Relaxed structures: Fm-3m Rh(111) on P-3m1 AgScSe2(10-12)

12 cells of Rh(111) on 2 of AgScSe2(10-12), with [01-1] along [1-210]; the film is strained by +1.3% and −3.5% in the plane and +0.7% along its normal. The learned potential PET-MAD placed the film on the substrate, for up to three pairs of terminations. DFT then relaxed up to 6 Å on each side of the interface, with the rest of the substrate held and the rest of the film rigid, and the same atoms of each slab alone.

The interface (Ag20Rh72Sc20Se40), relaxed in r2SCAN+rVV10:
152
Lattice="7.7702 0 0 0 9.4193 0 0 0 48" pbc="T T F"
Se 1.942 3.783 6.643
Se 5.827 3.783 6.643
Se 1.943 0.106 6.999
Se 5.828 0.106 6.999
Sc 3.883 1.993 7.104
Sc 7.768 1.993 7.104
Ag 1.937 6.944 7.33
Ag 5.822 6.944 7.33
Se 3.883 6.162 9.024
Se 7.768 6.162 9.024
Ag 3.879 9.019 9.142
Ag 7.764 9.019 9.142
Sc 1.941 4.293 9.258
Sc 5.826 4.293 9.258
Se 0.001 2.423 9.667
Se 3.886 2.423 9.667
Se 1.942 8.6 11.346
Se 5.828 8.6 11.346
Ag 1.942 2.013 11.66
Ag 5.828 2.013 11.66
Sc 0 6.723 11.66
Sc 3.885 6.723 11.66
Se 1.942 4.845 11.974
Se 5.828 4.845 11.974
Se 0 1.584 13.7
Se 3.885 1.584 13.7
Ag 0 4.417 14.014
Ag 3.885 4.417 14.014
Sc 1.942 9.126 14.014
Sc 5.828 9.126 14.014
Se 0 7.249 14.328
Se 3.885 7.249 14.328
Se 1.942 3.988 16.055
Se 5.828 3.988 16.055
Sc 0 2.111 16.368
Sc 3.885 2.111 16.368
Ag 1.942 6.82 16.368
Ag 5.828 6.82 16.368
Se 1.942 0.233 16.682
Se 5.828 0.233 16.682
Se 0 6.391 18.409
Se 3.885 6.391 18.409
Sc 1.942 4.514 18.723
Sc 5.828 4.514 18.723
Ag 0 9.224 18.723
Ag 3.885 9.224 18.723
Se 0 2.637 19.036
Se 3.885 2.637 19.036
Se 1.942 8.795 20.763
Se 5.828 8.795 20.763
Ag 1.942 2.208 21.077
Ag 5.828 2.208 21.077
Sc 0 6.918 21.077
Sc 3.885 6.918 21.077
Se 1.942 5.041 21.391
Se 5.828 5.041 21.391
Se 0 1.78 23.118
Se 3.885 1.78 23.118
Ag 0 4.612 23.431
Ag 3.885 4.612 23.431
Sc 1.942 9.322 23.431
Sc 5.828 9.322 23.431
Se 3.884 7.446 23.749
Se 0.004 7.448 23.783
Se 1.943 4.249 25.46
Se 5.882 4.21 25.466
Sc 0.034 2.315 25.734
Sc 3.857 2.366 25.737
Ag 5.877 6.999 25.788
Ag 1.953 7.082 25.874
Se 5.778 0.506 25.999
Se 1.959 0.457 26.104
Se 4.004 6.584 27.805
Sc 2.021 4.761 28.137
Sc 6.017 4.774 28.147
Ag 3.847 9.327 28.123
Se 0.161 6.725 28.194
Ag 6.834 9.232 28.207
Se 0.141 2.59 28.404
Se 4.011 2.908 28.418
Rh 4.061 6.314 30.278
Rh 4.057 1.526 30.449
Rh 0.175 3.966 30.41
Rh 1.468 6.312 30.406
Rh 6.645 6.315 30.415
Rh 1.466 1.548 30.471
Rh 6.655 1.561 30.451
Rh 2.769 3.922 30.503
Rh 5.349 3.923 30.515
Rh 0.194 8.635 30.549
Rh 2.753 8.631 30.534
Rh 5.345 8.632 30.507
Rh 1.476 4.734 32.62
Rh 6.644 4.737 32.627
Rh 2.764 7.065 32.628
Rh 5.353 7.073 32.623
Rh 1.473 0.032 32.673
Rh 4.06 0.033 32.663
Rh 6.648 0.031 32.66
Rh 0.174 2.392 32.669
Rh 2.764 2.368 32.682
Rh 5.359 2.366 32.683
Rh 4.06 4.762 32.669
Rh 0.175 7.08 32.7
Rh 1.471 3.201 34.844
Rh 6.652 3.199 34.848
Rh 0.177 5.548 34.847
Rh 2.765 5.555 34.844
Rh 5.358 5.556 34.844
Rh 0.176 0.837 34.853
Rh 2.769 0.828 34.862
Rh 5.354 0.826 34.855
Rh 4.061 3.195 34.86
Rh 1.474 7.901 34.858
Rh 4.061 7.89 34.855
Rh 6.648 7.901 34.859
Rh 1.471 1.651 37.054
Rh 4.061 1.651 37.054
Rh 6.651 1.651 37.054
Rh 0.176 4.006 37.054
Rh 2.766 4.006 37.054
Rh 5.356 4.006 37.054
Rh 1.471 6.36 37.054
Rh 4.061 6.36 37.054
Rh 6.651 6.36 37.054
Rh 0.176 8.715 37.054
Rh 2.766 8.715 37.054
Rh 5.356 8.715 37.054
Rh 1.468 0.092 39.229
Rh 4.058 0.092 39.229
Rh 6.648 0.092 39.229
Rh 0.173 2.446 39.229
Rh 2.763 2.446 39.229
Rh 5.353 2.446 39.229
Rh 1.468 4.801 39.229
Rh 4.058 4.801 39.229
Rh 6.648 4.801 39.229
Rh 0.173 7.156 39.229
Rh 2.763 7.156 39.229
Rh 5.353 7.156 39.229
Rh 0.175 0.896 41.386
Rh 2.765 0.896 41.386
Rh 5.356 0.896 41.386
Rh 1.47 3.251 41.386
Rh 4.061 3.251 41.386
Rh 6.651 3.251 41.386
Rh 0.175 5.606 41.386
Rh 2.765 5.606 41.386
Rh 5.356 5.606 41.386
Rh 1.47 7.96 41.386
Rh 4.061 7.96 41.386
Rh 6.651 7.96 41.386

The strained slab of Fm-3m Rh(111) alone (Rh72), relaxed in r2SCAN+rVV10:
72
Lattice="7.7702 0 0 0 9.4193 0 0 0 24" pbc="T T F"
Rh 1.49 1.565 6.554
Rh 4.08 1.565 6.553
Rh 6.67 1.565 6.553
Rh 0.195 3.92 6.553
Rh 2.785 3.92 6.553
Rh 5.375 3.92 6.553
Rh 1.49 6.274 6.553
Rh 4.08 6.275 6.553
Rh 6.67 6.275 6.553
Rh 0.195 8.63 6.553
Rh 2.785 8.63 6.553
Rh 5.375 8.629 6.553
Rh 1.49 0.03 8.714
Rh 4.08 0.03 8.714
Rh 6.67 0.03 8.714
Rh 0.195 2.385 8.714
Rh 2.785 2.385 8.714
Rh 5.375 2.385 8.714
Rh 1.49 4.74 8.714
Rh 4.08 4.74 8.714
Rh 6.67 4.74 8.714
Rh 0.195 7.095 8.714
Rh 2.785 7.094 8.714
Rh 5.375 7.095 8.714
Rh 0.195 0.847 10.906
Rh 2.785 0.847 10.906
Rh 5.375 0.847 10.906
Rh 1.49 3.202 10.906
Rh 4.08 3.202 10.906
Rh 6.67 3.202 10.906
Rh 0.195 5.557 10.906
Rh 2.785 5.557 10.906
Rh 5.375 5.557 10.906
Rh 1.49 7.912 10.906
Rh 4.08 7.912 10.906
Rh 6.67 7.912 10.906
Rh 1.49 1.654 13.106
Rh 4.08 1.654 13.106
Rh 6.67 1.654 13.106
Rh 0.195 4.008 13.106
Rh 2.785 4.008 13.106
Rh 5.375 4.008 13.106
Rh 1.49 6.363 13.106
Rh 4.08 6.363 13.106
Rh 6.67 6.363 13.106
Rh 0.195 8.718 13.106
Rh 2.785 8.718 13.106
Rh 5.375 8.718 13.106
Rh 1.487 0.094 15.281
Rh 4.077 0.094 15.281
Rh 6.667 0.094 15.281
Rh 0.192 2.449 15.281
Rh 2.782 2.449 15.281
Rh 5.372 2.449 15.281
Rh 1.487 4.804 15.281
Rh 4.077 4.804 15.281
Rh 6.667 4.804 15.281
Rh 0.192 7.159 15.281
Rh 2.782 7.159 15.281
Rh 5.372 7.159 15.281
Rh 0.194 0.899 17.438
Rh 2.784 0.899 17.438
Rh 5.374 0.899 17.438
Rh 1.489 3.254 17.438
Rh 4.079 3.254 17.438
Rh 6.669 3.254 17.438
Rh 0.194 5.609 17.438
Rh 2.784 5.609 17.438
Rh 5.374 5.609 17.438
Rh 1.489 7.963 17.438
Rh 4.079 7.963 17.438
Rh 6.669 7.963 17.438
